Relaxed structures: P4/nmm CaHBr(001) on Fm-3m CdO(100)

4 cells of CaHBr(001) on 5 of CdO(100), with [010] along [01-3]; the film is strained by −3.1% and −3.1% in the plane and +4.2% along its normal. The learned potential PET-MAD placed the film on the substrate, for up to three pairs of terminations. DFT then relaxed up to 6 Å on each side of the interface, with the rest of the substrate held and the rest of the film rigid, and the same atoms of each slab alone.

The interface (24 Br, 24 Ca, 50 Cd, 24 H and 50 O atoms), relaxed in r2SCAN+rVV10:
172
Lattice="3.3274 6.6548 0 -6.6548 3.3274 0 0 0 60.48" pbc="T T F"
Cd -1.663 1.662 7.209
O -3.328 3.326 7.201
O 0 3.326 7.201
Cd -4.99 4.989 7.209
Cd -1.663 4.989 7.209
Cd 1.665 4.989 7.209
O -3.328 6.654 7.201
O 0 6.654 7.201
O 3.327 6.654 7.201
Cd -1.663 8.317 7.209
O -1.668 1.662 9.545
Cd -3.33 3.325 9.532
Cd -0.003 3.325 9.532
O -4.995 4.989 9.545
O -1.668 4.989 9.545
O 1.66 4.989 9.545
Cd -3.33 6.653 9.532
Cd -0.003 6.653 9.532
Cd 3.325 6.653 9.532
O -1.668 8.317 9.545
O 0 0 11.873
Cd -1.664 1.664 11.873
O -3.327 3.327 11.873
O 0 3.327 11.873
Cd -4.991 4.991 11.873
Cd -1.664 4.991 11.873
Cd 1.664 4.991 11.873
O -3.327 6.655 11.873
O 0 6.655 11.873
Cd -1.664 8.319 11.873
Cd 0 0 14.226
O -1.664 1.664 14.226
Cd -3.327 3.327 14.226
Cd 0 3.327 14.226
O -4.991 4.991 14.226
O -1.664 4.991 14.226
O 1.664 4.991 14.226
Cd -3.327 6.655 14.226
Cd 0 6.655 14.226
O -1.664 8.319 14.226
O 0 0 16.578
Cd -1.664 1.664 16.578
O -3.327 3.327 16.578
O 0 3.327 16.578
Cd -4.991 4.991 16.578
Cd -1.664 4.991 16.578
Cd 1.664 4.991 16.578
O -3.327 6.655 16.578
O 0 6.655 16.578
Cd -1.664 8.319 16.578
Cd 0 0 18.931
O -1.664 1.664 18.931
Cd -3.327 3.327 18.931
Cd 0 3.327 18.931
O -4.991 4.991 18.931
O -1.664 4.991 18.931
O 1.664 4.991 18.931
Cd -3.327 6.655 18.931
Cd 0 6.655 18.931
O -1.664 8.319 18.931
O 0 0 21.284
Cd -1.664 1.664 21.284
O -3.327 3.327 21.284
O 0 3.327 21.284
Cd -4.991 4.991 21.284
Cd -1.664 4.991 21.284
Cd 1.664 4.991 21.284
O -3.327 6.655 21.284
O 0 6.655 21.284
Cd -1.664 8.319 21.284
Cd 0 0 23.637
O -1.664 1.664 23.637
Cd -3.327 3.327 23.637
Cd 0 3.327 23.637
O -4.991 4.991 23.637
O -1.664 4.991 23.637
O 1.664 4.991 23.637
Cd -3.327 6.655 23.637
Cd 0 6.655 23.637
O -1.664 8.319 23.637
O -0.004 0.002 25.969
Cd -1.661 1.662 25.985
O -3.32 3.319 25.97
O -0.006 3.321 25.964
Cd -4.986 4.99 25.968
Cd -1.661 4.993 25.97
Cd 1.659 4.991 25.969
O -3.323 6.662 25.958
O 0.002 6.666 25.971
Cd -1.664 8.324 25.978
Cd -6.653 3.328 28.298
Cd -3.32 3.33 28.298
Cd 0.001 3.323 28.292
O -4.968 4.989 28.287
O -1.658 5.004 28.295
O 1.646 4.977 28.292
Cd -3.324 6.662 28.28
Cd -0.002 6.657 28.3
O -1.676 8.345 28.331
O -1.653 1.649 28.367
Br 0.824 2.084 31.434
Br -2.519 3.721 31.414
Br 2.522 5.385 31.436
Br -0.816 7.02 31.419
Ca -1.66 1.228 32.79
Ca -4.989 2.886 32.802
Ca 0.004 4.553 32.83
Ca -3.326 6.217 32.826
H 0.005 0.395 34.125
H -3.324 2.052 34.121
H -0.836 2.887 34.129
H 1.669 3.722 34.138
H -4.157 4.548 34.128
H -1.662 5.381 34.133
H 0.839 6.217 34.13
H -2.483 7.875 34.13
Ca 0.834 2.054 35.454
Ca -2.494 3.716 35.457
Ca 2.502 5.387 35.452
Ca -0.825 7.048 35.458
Br -1.658 1.222 36.83
Br -4.985 2.885 36.83
Br 0.006 4.549 36.83
Br -3.322 6.213 36.83
Br 0.839 2.053 39.633
Br -2.488 3.716 39.633
Br 2.503 5.38 39.633
Br -0.825 7.044 39.633
Ca -1.657 1.22 41.013
Ca -4.985 2.884 41.013
Ca 0.006 4.548 41.013
Ca -3.321 6.211 41.013
H 0.007 0.388 42.339
H -3.321 2.052 42.339
H -0.824 2.883 42.338
H 1.671 3.715 42.339
H -4.152 4.546 42.338
H -1.657 5.379 42.339
H 0.839 6.21 42.338
H -2.488 7.874 42.338
Ca 0.838 2.053 43.663
Ca -2.49 3.717 43.663
Ca 2.501 5.38 43.663
Ca -0.826 7.044 43.663
Br -1.658 1.222 45.044
Br -4.985 2.885 45.044
Br 0.006 4.549 45.044
Br -3.322 6.213 45.044
Br 0.839 2.053 47.847
Br -2.488 3.716 47.847
Br 2.503 5.38 47.847
Br -0.825 7.044 47.847
Ca -1.661 1.222 49.221
Ca -4.988 2.886 49.221
Ca 0.003 4.55 49.221
Ca -3.325 6.213 49.221
H 0.006 0.389 50.546
H -3.321 2.053 50.546
H -0.829 2.884 50.546
H 1.67 3.717 50.546
H -4.156 4.548 50.546
H -1.657 5.381 50.546
H 0.835 6.212 50.546
H -2.493 7.875 50.546
Ca 0.837 2.055 51.866
Ca -2.491 3.719 51.866
Ca 2.5 5.383 51.866
Ca -0.827 7.046 51.866
Br -1.659 1.225 53.279
Br -4.987 2.889 53.279
Br 0.005 4.552 53.279
Br -3.323 6.216 53.279

The strained slab of P4/nmm CaHBr(001) alone (24 Br, 24 Ca and 24 H atoms), relaxed in r2SCAN+rVV10:
72
Lattice="3.3274 6.6548 0 -6.6548 3.3274 0 0 0 35.84" pbc="T T F"
Br 0.835 2.057 6.979
Br -2.492 3.721 6.979
Br 2.499 5.385 6.979
Br -0.828 7.048 6.979
Ca -1.66 1.225 8.389
Ca -4.988 2.888 8.389
Ca 0.004 4.552 8.389
Ca -3.324 6.216 8.389
H 0.005 0.391 9.71
H -3.323 2.055 9.71
H -0.827 2.885 9.71
H 1.668 3.718 9.71
H -4.154 4.549 9.71
H -1.659 5.382 9.71
H 0.837 6.213 9.71
H -2.491 7.876 9.71
Ca 0.836 2.055 11.036
Ca -2.491 3.719 11.036
Ca 2.5 5.382 11.036
Ca -0.827 7.046 11.036
Br -1.658 1.222 12.412
Br -4.985 2.885 12.412
Br 0.006 4.549 12.412
Br -3.322 6.213 12.412
Br 0.839 2.053 15.215
Br -2.488 3.716 15.215
Br 2.503 5.38 15.215
Br -0.825 7.044 15.215
Ca -1.657 1.22 16.595
Ca -4.985 2.884 16.595
Ca 0.006 4.548 16.595
Ca -3.321 6.211 16.595
H 0.007 0.388 17.921
H -3.321 2.052 17.921
H -0.824 2.883 17.92
H 1.671 3.715 17.921
H -4.152 4.546 17.92
H -1.657 5.379 17.921
H 0.839 6.21 17.92
H -2.488 7.874 17.92
Ca 0.838 2.053 19.245
Ca -2.49 3.717 19.245
Ca 2.501 5.38 19.245
Ca -0.826 7.044 19.245
Br -1.658 1.222 20.626
Br -4.985 2.885 20.626
Br 0.006 4.549 20.626
Br -3.322 6.213 20.626
Br 0.839 2.053 23.43
Br -2.488 3.716 23.43
Br 2.503 5.38 23.43
Br -0.825 7.044 23.43
Ca -1.661 1.222 24.803
Ca -4.988 2.886 24.803
Ca 0.003 4.55 24.803
Ca -3.325 6.213 24.803
H 0.006 0.389 26.128
H -3.321 2.053 26.128
H -0.829 2.884 26.128
H 1.67 3.717 26.128
H -4.156 4.548 26.128
H -1.657 5.381 26.128
H 0.835 6.212 26.128
H -2.493 7.875 26.128
Ca 0.837 2.055 27.448
Ca -2.491 3.719 27.448
Ca 2.5 5.383 27.448
Ca -0.827 7.046 27.448
Br -1.659 1.225 28.861
Br -4.987 2.889 28.861
Br 0.005 4.552 28.861
Br -3.323 6.216 28.861
